Relaxed structures from a DFT study of AsCl3 adsorbed on hydroxylated α-Al2O3(0001), with 15.3 bridging OH per nm²

They can include metastable forms and reference structures, such as a clean host or a free molecule. Learned potentials proposed many of the starting structures, and made any amorphous part.

The free adsorbate (AsCl3), relaxed in r2SCAN+rVV10:
4
AsCl3
As 0.058 -0.367 0.673
Cl -1.388 -1.104 -0.775
Cl 1.823 -0.268 -0.594
Cl -0.492 1.739 0.696

A slab (Al49AsCl3H21O84), relaxed in r2SCAN+rVV10 with the first 35 atoms held:
158
Lattice="12.5758 0 0 -6.2879 10.891 0 0 0 28" pbc="T T F"
Al 0.001 0 5
Al 8.085 1.556 5
Al 3.594 3.112 5
Al -0.897 4.668 5
Al 7.187 6.224 5
Al 2.696 7.78 5
Al -1.796 9.335 5
O 11.002 0.59 5.137
O 1.299 1.069 5.137
O 3.871 1.453 5.137
O 6.511 2.146 5.137
O 9.383 2.625 5.137
O -0.621 3.009 5.137
O 2.019 3.702 5.137
O 4.892 4.181 5.137
O 7.464 4.565 5.137
O -2.472 5.258 5.137
O 0.401 5.737 5.137
O 2.972 6.121 5.137
O 5.612 6.814 5.137
O -4.091 7.293 5.137
O -1.519 7.677 5.137
O 1.121 8.369 5.137
O 3.994 8.848 5.137
O 6.565 9.233 5.137
O -3.37 9.925 5.137
O -0.498 10.404 5.137
O 2.074 10.789 5.137
Al 5.391 1.038 6.002
Al 0.899 2.594 6.002
Al 8.984 4.149 6.002
Al 4.492 5.705 6.002
Al 0.001 7.261 6.002
Al -4.49 8.817 6.002
Al 3.594 10.373 6.002
Al 2.696 0.52 6.281
Al 10.779 2.074 6.28
Al 6.288 3.631 6.282
Al 1.798 5.186 6.281
Al -2.695 6.742 6.281
Al 5.391 8.298 6.281
Al 0.898 9.856 6.28
O 4.274 0.066 7.282
O 6.787 0.559 7.276
O 9.598 0.933 7.276
O -0.215 1.62 7.279
O 2.297 2.116 7.277
O 5.103 2.49 7.279
O 7.87 3.177 7.279
O 10.382 3.67 7.276
O 0.613 4.045 7.279
O 3.375 4.735 7.284
O 5.888 5.226 7.279
O 8.699 5.601 7.279
O -1.114 6.288 7.281
O 1.398 6.783 7.282
O 4.206 7.154 7.28
O 6.972 7.843 7.28
O -3.089 8.338 7.283
O -0.284 8.711 7.281
O 2.477 9.4 7.279
O 4.993 9.893 7.275
O -4.771 10.265 7.28
Al -0.9 4.664 8.146
Al 2.696 7.781 8.148
Al -6.285 10.886 8.149
Al 8.084 1.553 8.152
Al 3.592 3.11 8.156
Al 7.185 6.22 8.153
Al -1.794 9.338 8.152
Al 5.387 1.044 8.615
Al 0.896 2.588 8.61
Al 8.975 4.145 8.61
Al 4.486 5.705 8.615
Al 0.001 7.262 8.608
Al -4.489 8.816 8.615
Al 3.592 10.375 8.608
O 8.364 0.129 9.451
O 11.19 0.469 9.462
O 1.115 0.957 9.459
O 3.863 1.672 9.468
O 6.698 2.044 9.456
O 9.202 2.519 9.464
O -0.626 3.223 9.46
O 2.199 3.591 9.464
O 4.697 4.076 9.471
O 7.46 4.79 9.463
O -2.292 5.137 9.465
O 0.205 5.63 9.471
O 2.959 6.35 9.473
O 5.794 6.701 9.468
O 8.302 7.187 9.47
O -1.513 7.885 9.473
O 1.296 8.265 9.478
O 3.812 8.74 9.457
O 6.566 9.449 9.46
O -3.177 9.802 9.485
O -0.687 10.297 9.467
Al 2.693 0.515 10.392
Al 10.782 2.052 10.389
Al 6.285 3.631 10.396
Al 1.786 5.185 10.376
Al -2.695 6.73 10.379
Al 5.394 8.293 10.39
Al 0.909 9.89 10.399
Al 12.563 0.007 10.717
Al 8.072 1.592 10.724
Al 3.563 3.14 10.736
Al -0.939 4.644 10.715
Al 7.165 6.24 10.727
Al 2.685 7.819 10.711
Al -1.782 9.328 10.721
O 6.921 0.481 11.555
H 4.861 0.612 11.597
O 9.607 1.085 11.558
O -0.415 1.528 11.62
O 2.433 2.001 11.593
H 0.345 2.134 11.634
O 5.106 2.667 11.556
O 7.66 3.106 11.627
O 10.521 3.526 11.607
O 0.618 4.225 11.556
O 3.14 4.678 11.623
O 6.029 5.118 11.6
O 8.71 5.769 11.568
O -1.333 6.158 11.645
H -0.487 6.623 11.65
O 1.486 6.731 11.619
O 4.202 7.32 11.571
O 6.762 7.761 11.628
O -2.896 8.207 11.64
O 2.287 9.336 11.605
O 5.145 9.773 11.603
H 3.029 9.962 11.649
O -4.757 10.43 11.565
O -2.181 10.881 11.632
H 8.405 3.729 11.659
H 3.9 5.285 11.655
H 7.502 8.389 11.665
O -0.254 9.009 11.659
H 0.184 8.183 11.887
H 7.125 0.182 12.443
H -1.687 3.254 12.45
H -2.446 7.843 12.408
H 5.515 9.508 12.449
H 9.769 1.3 12.476
H 2.695 1.765 12.487
H 5.31 2.752 12.487
H 0.813 4.378 12.479
H 6.362 4.835 12.454
H 8.861 6.017 12.48
H 1.856 6.442 12.458
H 4.368 7.581 12.477
H -4.645 10.705 12.48
As -1.973 10.115 14.139
Cl 5.692 0.897 14.516
Cl 2.434 0.333 14.598
Cl -1.76 9.143 16.125

A slab (Al49AsCl3H21O84), relaxed in r2SCAN+rVV10 with the first 35 atoms held:
158
Lattice="12.5758 0 0 -6.2879 10.891 0 0 0 28" pbc="T T F"
Al 0.001 0 5
Al 8.085 1.556 5
Al 3.594 3.112 5
Al -0.897 4.668 5
Al 7.187 6.224 5
Al 2.696 7.78 5
Al -1.796 9.335 5
O 11.002 0.59 5.137
O 1.299 1.069 5.137
O 3.871 1.453 5.137
O 6.511 2.146 5.137
O 9.383 2.625 5.137
O -0.621 3.009 5.137
O 2.019 3.702 5.137
O 4.892 4.181 5.137
O 7.464 4.565 5.137
O -2.472 5.258 5.137
O 0.401 5.737 5.137
O 2.972 6.121 5.137
O 5.612 6.814 5.137
O -4.091 7.293 5.137
O -1.519 7.677 5.137
O 1.121 8.369 5.137
O 3.994 8.848 5.137
O 6.565 9.233 5.137
O -3.37 9.925 5.137
O -0.498 10.404 5.137
O 2.074 10.789 5.137
Al 5.391 1.038 6.002
Al 0.899 2.594 6.002
Al 8.984 4.149 6.002
Al 4.492 5.705 6.002
Al 0.001 7.261 6.002
Al -4.49 8.817 6.002
Al 3.594 10.373 6.002
Al 2.695 0.521 6.28
Al 10.78 2.075 6.281
Al 6.289 3.631 6.28
Al 1.797 5.188 6.282
Al -2.694 6.742 6.28
Al 5.39 8.298 6.281
Al 0.9 9.854 6.281
O 4.274 0.066 7.28
O 6.79 0.558 7.276
O 9.601 0.931 7.279
O -0.214 1.623 7.28
O 2.297 2.116 7.278
O 5.108 2.489 7.277
O 7.87 3.175 7.28
O 10.382 3.671 7.277
O 0.614 4.046 7.28
O 3.377 4.732 7.281
O 5.89 5.226 7.276
O 8.698 5.601 7.279
O -1.116 6.292 7.282
O 1.398 6.783 7.279
O 4.208 7.155 7.278
O 6.971 7.845 7.28
O -3.093 8.34 7.282
O -0.285 8.711 7.28
O 2.48 9.399 7.28
O 4.995 9.893 7.28
O -4.775 10.269 7.281
Al 7.184 6.221 8.147
Al -1.795 9.338 8.148
Al 0.001 0.003 8.15
Al 8.089 1.55 8.152
Al 3.596 3.11 8.154
Al -0.898 4.668 8.153
Al 2.696 7.777 8.153
Al 5.391 1.04 8.608
Al 0.897 2.601 8.611
Al 8.981 4.145 8.61
Al 4.485 5.704 8.612
Al -0.004 7.262 8.614
Al -4.492 8.818 8.608
Al 3.599 10.37 8.616
O 8.366 0.116 9.464
O 11.2 0.477 9.468
O 1.115 0.969 9.471
O 3.875 1.685 9.456
O 6.701 2.026 9.465
O 9.2 2.514 9.464
O -0.625 3.23 9.465
O 2.205 3.593 9.469
O 4.71 4.075 9.465
O 7.46 4.78 9.459
O -2.292 5.149 9.461
O 0.207 5.634 9.468
O 2.967 6.344 9.464
O 5.794 6.695 9.465
O 8.291 7.188 9.471
O -1.531 7.907 9.473
O 1.303 8.257 9.468
O 3.81 8.738 9.466
O 6.572 9.444 9.469
O -3.193 9.822 9.477
O -0.678 10.298 9.459
Al 2.706 0.554 10.39
Al 10.78 2.071 10.389
Al 6.294 3.61 10.388
Al 1.793 5.188 10.397
Al -2.705 6.742 10.376
Al 5.392 8.287 10.395
Al 0.906 9.849 10.39
Al 8.074 1.566 10.725
Al 3.584 3.152 10.729
Al -0.929 4.697 10.727
Al 7.148 6.204 10.715
Al 2.674 7.796 10.727
Al -1.804 9.374 10.71
Al -6.274 10.883 10.717
O 4.09 0.005 11.607
O 6.944 0.439 11.607
H 4.845 0.617 11.636
O 9.621 1.096 11.568
O -0.384 1.546 11.622
O 2.461 2.03 11.609
H 0.351 2.186 11.553
O 5.12 2.644 11.562
O 7.671 3.088 11.623
O -2.052 3.557 11.594
H 8.433 3.691 11.641
O 0.615 4.218 11.556
O 3.172 4.668 11.626
O 6.031 5.082 11.604
O 8.706 5.782 11.555
O -1.347 6.233 11.62
O 1.536 6.673 11.603
O 4.215 7.321 11.569
O 6.739 7.706 11.648
O -3.002 8.289 11.62
O -0.286 8.877 11.571
O 2.274 9.319 11.626
O 5.158 9.774 11.58
H 3.024 9.938 11.646
O -4.742 10.559 11.648
H 3.915 5.294 11.653
H -0.588 6.841 11.653
H 7.572 8.189 11.686
H -4.31 9.726 11.865
H 7.316 0.166 12.449
H 2.839 1.644 12.404
H 6.401 4.815 12.449
H 9.787 1.299 12.489
H 5.29 2.873 12.475
H -1.73 3.342 12.475
H 0.76 4.388 12.488
H 8.9 5.934 12.479
H 1.883 6.394 12.453
H 4.39 7.549 12.482
H -2.631 8 12.46
H -0.12 9.132 12.479
H 5.417 9.568 12.48
As 0.498 1.279 14.108
Cl 11.325 0.021 14.598
Cl -0.446 3.242 14.584
Cl 1.572 1.02 16.03

A slab (Al49AsCl3H21O84), relaxed in r2SCAN+rVV10 with the first 35 atoms held:
158
Lattice="12.5758 0 0 -6.2879 10.891 0 0 0 28" pbc="T T F"
Al 0.001 0 5
Al 8.085 1.556 5
Al 3.594 3.112 5
Al -0.897 4.668 5
Al 7.187 6.224 5
Al 2.696 7.78 5
Al -1.796 9.335 5
O 11.002 0.59 5.137
O 1.299 1.069 5.137
O 3.871 1.453 5.137
O 6.511 2.146 5.137
O 9.383 2.625 5.137
O -0.621 3.009 5.137
O 2.019 3.702 5.137
O 4.892 4.181 5.137
O 7.464 4.565 5.137
O -2.472 5.258 5.137
O 0.401 5.737 5.137
O 2.972 6.121 5.137
O 5.612 6.814 5.137
O -4.091 7.293 5.137
O -1.519 7.677 5.137
O 1.121 8.369 5.137
O 3.994 8.848 5.137
O 6.565 9.233 5.137
O -3.37 9.925 5.137
O -0.498 10.404 5.137
O 2.074 10.789 5.137
Al 5.391 1.038 6.002
Al 0.899 2.594 6.002
Al 8.984 4.149 6.002
Al 4.492 5.705 6.002
Al 0.001 7.261 6.002
Al -4.49 8.817 6.002
Al 3.594 10.373 6.002
Al 2.695 0.521 6.281
Al 10.78 2.075 6.281
Al 6.289 3.631 6.28
Al 1.797 5.188 6.282
Al -2.694 6.742 6.28
Al 5.39 8.298 6.281
Al 0.9 9.854 6.281
O 4.274 0.066 7.28
O 6.79 0.558 7.276
O 9.601 0.931 7.279
O -0.215 1.623 7.28
O 2.297 2.116 7.278
O 5.108 2.489 7.277
O 7.87 3.175 7.28
O 10.382 3.671 7.277
O 0.614 4.046 7.28
O 3.377 4.732 7.281
O 5.89 5.226 7.276
O 8.698 5.601 7.278
O -1.117 6.292 7.282
O 1.397 6.783 7.279
O 4.208 7.155 7.278
O 6.971 7.845 7.28
O -3.093 8.34 7.282
O -0.286 8.711 7.28
O 2.48 9.399 7.28
O 4.995 9.893 7.28
O -4.775 10.269 7.281
Al 7.184 6.221 8.147
Al -1.796 9.338 8.148
Al 0.001 0.004 8.15
Al 8.089 1.55 8.152
Al 3.595 3.11 8.154
Al -0.898 4.668 8.153
Al 2.696 7.777 8.153
Al 5.391 1.04 8.609
Al 0.897 2.601 8.611
Al 8.981 4.145 8.61
Al 4.484 5.704 8.612
Al -0.005 7.263 8.614
Al -4.492 8.819 8.608
Al 3.598 10.37 8.616
O 8.366 0.117 9.463
O 11.2 0.477 9.469
O 1.115 0.97 9.471
O 3.874 1.685 9.456
O 6.7 2.026 9.465
O 9.2 2.514 9.464
O -0.626 3.23 9.464
O 2.204 3.594 9.469
O 4.71 4.075 9.465
O 7.459 4.78 9.459
O -2.292 5.149 9.46
O 0.206 5.634 9.467
O 2.967 6.344 9.463
O 5.794 6.695 9.465
O 8.291 7.188 9.471
O -1.532 7.907 9.473
O 1.302 8.258 9.468
O 3.81 8.739 9.466
O 6.572 9.444 9.469
O -3.193 9.822 9.477
O -0.678 10.298 9.459
Al 2.705 0.554 10.391
Al 10.779 2.072 10.389
Al 6.293 3.611 10.388
Al 1.793 5.188 10.397
Al -2.705 6.742 10.376
Al 5.392 8.288 10.394
Al 0.906 9.85 10.39
Al 8.074 1.566 10.726
Al 3.583 3.152 10.729
Al -0.93 4.697 10.726
Al 7.148 6.204 10.715
Al 2.673 7.796 10.727
Al -1.805 9.374 10.711
Al -6.274 10.884 10.717
O 4.089 0.005 11.607
O 6.944 0.439 11.607
H 4.844 0.618 11.637
O 9.621 1.097 11.566
O -0.384 1.547 11.623
O 2.458 2.031 11.609
H 0.351 2.186 11.554
O 5.12 2.644 11.562
O 7.67 3.088 11.623
O -2.053 3.558 11.593
H 8.433 3.69 11.641
O 0.614 4.219 11.556
O 3.171 4.668 11.626
O 6.031 5.083 11.604
O 8.705 5.782 11.555
O -1.348 6.233 11.62
O 1.536 6.674 11.603
O 4.215 7.322 11.569
O 6.739 7.706 11.648
O -3.003 8.289 11.62
O -0.287 8.878 11.571
O 2.274 9.319 11.626
O 5.158 9.774 11.581
H 3.023 9.938 11.646
O -4.743 10.56 11.649
H 3.914 5.294 11.653
H -0.589 6.841 11.653
H 7.572 8.188 11.685
H -4.311 9.727 11.866
H 7.315 0.166 12.449
H 2.832 1.645 12.406
H 6.4 4.815 12.449
H 9.79 1.292 12.489
H 5.29 2.873 12.475
H -1.735 3.344 12.475
H 0.758 4.391 12.487
H 8.901 5.933 12.478
H 1.883 6.394 12.453
H 4.389 7.55 12.482
H -2.632 8 12.459
H -0.121 9.133 12.479
H 5.42 9.565 12.48
As 0.471 1.289 14.119
Cl 11.268 0.065 14.584
Cl -0.446 3.269 14.577
Cl 1.504 1.018 16.062

A slab (Al49AsCl3H21O84), relaxed in r2SCAN+rVV10 with the first 35 atoms held:
158
Lattice="12.5758 0 0 -6.2879 10.891 0 0 0 28" pbc="T T F"
Al 0.001 0 5
Al 8.085 1.556 5
Al 3.594 3.112 5
Al -0.897 4.668 5
Al 7.187 6.224 5
Al 2.696 7.78 5
Al -1.796 9.335 5
O 11.002 0.59 5.137
O 1.299 1.069 5.137
O 3.871 1.453 5.137
O 6.511 2.146 5.137
O 9.383 2.625 5.137
O -0.621 3.009 5.137
O 2.019 3.702 5.137
O 4.892 4.181 5.137
O 7.464 4.565 5.137
O -2.472 5.258 5.137
O 0.401 5.737 5.137
O 2.972 6.121 5.137
O 5.612 6.814 5.137
O -4.091 7.293 5.137
O -1.519 7.677 5.137
O 1.121 8.369 5.137
O 3.994 8.848 5.137
O 6.565 9.233 5.137
O -3.37 9.925 5.137
O -0.498 10.404 5.137
O 2.074 10.789 5.137
Al 5.391 1.038 6.002
Al 0.899 2.594 6.002
Al 8.984 4.149 6.002
Al 4.492 5.705 6.002
Al 0.001 7.261 6.002
Al -4.49 8.817 6.002
Al 3.594 10.373 6.002
Al 2.695 0.521 6.279
Al 10.778 2.075 6.278
Al 6.289 3.632 6.283
Al 1.799 5.187 6.279
Al -2.695 6.741 6.283
Al 5.39 8.296 6.282
Al 0.902 9.854 6.28
O 4.273 0.06 7.288
O 6.784 0.554 7.284
O 9.594 0.93 7.276
O -0.222 1.623 7.268
O 2.299 2.114 7.274
O 5.103 2.484 7.282
O 7.867 3.177 7.28
O 10.379 3.671 7.274
O 0.611 4.046 7.274
O 3.381 4.733 7.275
O 5.894 5.226 7.279
O 8.7 5.605 7.279
O -1.114 6.291 7.279
O 1.401 6.779 7.273
O 4.212 7.154 7.277
O 6.975 7.847 7.284
O -3.093 8.35 7.292
O -0.279 8.716 7.282
O 2.482 9.398 7.278
O 4.993 9.891 7.272
O -4.768 10.268 7.29
Al 12.564 0.002 8.139
Al -1.783 9.334 8.144
Al 8.086 1.554 8.155
Al 3.591 3.116 8.151
Al -0.904 4.668 8.151
Al 7.19 6.223 8.158
Al 2.702 7.772 8.151
Al 5.392 1.041 8.616
Al 0.887 2.614 8.597
Al 8.979 4.146 8.613
Al 4.498 5.701 8.617
Al 0.009 7.251 8.611
Al -4.492 8.821 8.623
Al 3.585 10.364 8.612
O 1.076 0.971 9.422
O 2.214 3.588 9.446
O -1.534 7.894 9.442
O 1.322 8.25 9.444
O 8.354 0.116 9.464
O 11.176 0.469 9.457
O 3.868 1.645 9.471
O 6.699 2.031 9.468
O 9.195 2.513 9.461
O -0.63 3.23 9.454
O 4.715 4.063 9.461
O 7.47 4.794 9.466
O -2.288 5.141 9.461
O 0.219 5.622 9.462
O 2.978 6.335 9.462
O 5.806 6.701 9.47
O 8.31 7.198 9.478
O 3.817 8.736 9.463
O 6.568 9.458 9.469
O -3.176 9.839 9.547
O -0.7 10.307 9.502
Al 2.603 0.565 10.311
Al 10.77 2.065 10.385
Al 6.305 3.635 10.404
Al 1.809 5.169 10.391
Al -2.69 6.723 10.391
Al 5.394 8.291 10.402
Al 0.927 9.837 10.389
Al 12.539 0.008 10.712
Al 8.057 1.571 10.731
Al 3.607 3.125 10.731
Al -0.913 4.67 10.721
Al 7.173 6.247 10.736
Al 2.682 7.785 10.723
Al -1.774 9.29 10.708
O 2.508 1.958 11.518
O 5.148 2.657 11.547
O -0.218 8.837 11.483
O 6.914 0.436 11.616
O 9.596 1.089 11.561
O -0.433 1.536 11.596
H 0.283 2.189 11.633
O 7.676 3.097 11.625
O 10.524 3.55 11.596
O 0.63 4.182 11.56
O 3.171 4.636 11.621
O 6.042 5.119 11.603
O 8.718 5.783 11.574
O -1.309 6.197 11.607
O 1.545 6.655 11.594
H -0.54 6.79 11.636
O 4.22 7.317 11.569
O 6.767 7.769 11.632
O 2.287 9.316 11.612
O 5.143 9.778 11.61
H 3.046 9.922 11.649
O -4.749 10.492 11.582
H 8.439 3.697 11.659
H 3.919 5.254 11.671
O -2.883 8.228 11.671
H 7.51 8.391 11.691
H 5.143 0.454 11.863
O -1.984 10.799 11.945
H -2.429 7.871 12.445
H -0.055 8.837 12.434
H 1.504 0.027 12.457
H 7.255 0.15 12.47
H 9.777 1.296 12.478
H 2.367 1.881 12.476
H 5.292 2.765 12.488
H -1.713 3.288 12.455
H 0.802 4.393 12.478
H 6.367 4.838 12.461
H 8.884 6.017 12.487
H 1.871 6.405 12.461
H 4.383 7.547 12.483
H 5.499 9.533 12.468
As -2.436 10.464 13.769
Cl 1.859 1.133 14.324
Cl -0.91 8.706 14.413
Cl 5.225 1.106 14.519
